Relaxed structures: P-6m2 MoP(10-10) on P42/mnm SnO2(100)

3 cells of MoP(10-10) on 2 of SnO2(100), with [1-210] along [001]; the film is strained by −0.4% and −0.8% in the plane and +0.3% along its normal. The learned potential PET-MAD placed the film on the substrate, for up to three pairs of terminations. DFT then relaxed up to 6 Å on each side of the interface, with the rest of the substrate held and the rest of the film rigid, and the same atoms of each slab alone.

The strained slab of P-6m2 MoP(10-10) alone (15 Mo and 15 P atoms), relaxed in r2SCAN+rVV10:
30
Lattice="3.2048 0 0 0 9.5039 0 0 0 25.6" pbc="T T F"
P 1.608 2.487 6.736
P 1.608 5.655 6.736
P 1.608 8.823 6.736
Mo 0.006 0.903 7.803
Mo 0.006 4.071 7.803
Mo 0.006 7.239 7.803
P 0.005 2.487 9.614
P 0.005 5.655 9.614
P 0.005 8.823 9.614
Mo 1.608 0.903 10.564
Mo 1.608 4.071 10.564
Mo 1.608 7.239 10.564
P 1.608 2.487 12.42
P 1.608 5.655 12.42
P 1.608 8.823 12.42
Mo 0.005 0.904 13.361
Mo 0.005 4.072 13.361
Mo 0.005 7.24 13.361
P 0.005 2.49 15.228
P 0.005 5.658 15.228
P 0.005 8.826 15.228
Mo 1.607 0.907 16.16
Mo 1.607 4.075 16.16
Mo 1.607 7.243 16.16
P 1.607 2.492 18.062
P 1.607 5.66 18.062
P 1.607 8.828 18.062
Mo 0.004 0.909 18.782
Mo 0.004 4.077 18.782
Mo 0.004 7.245 18.782
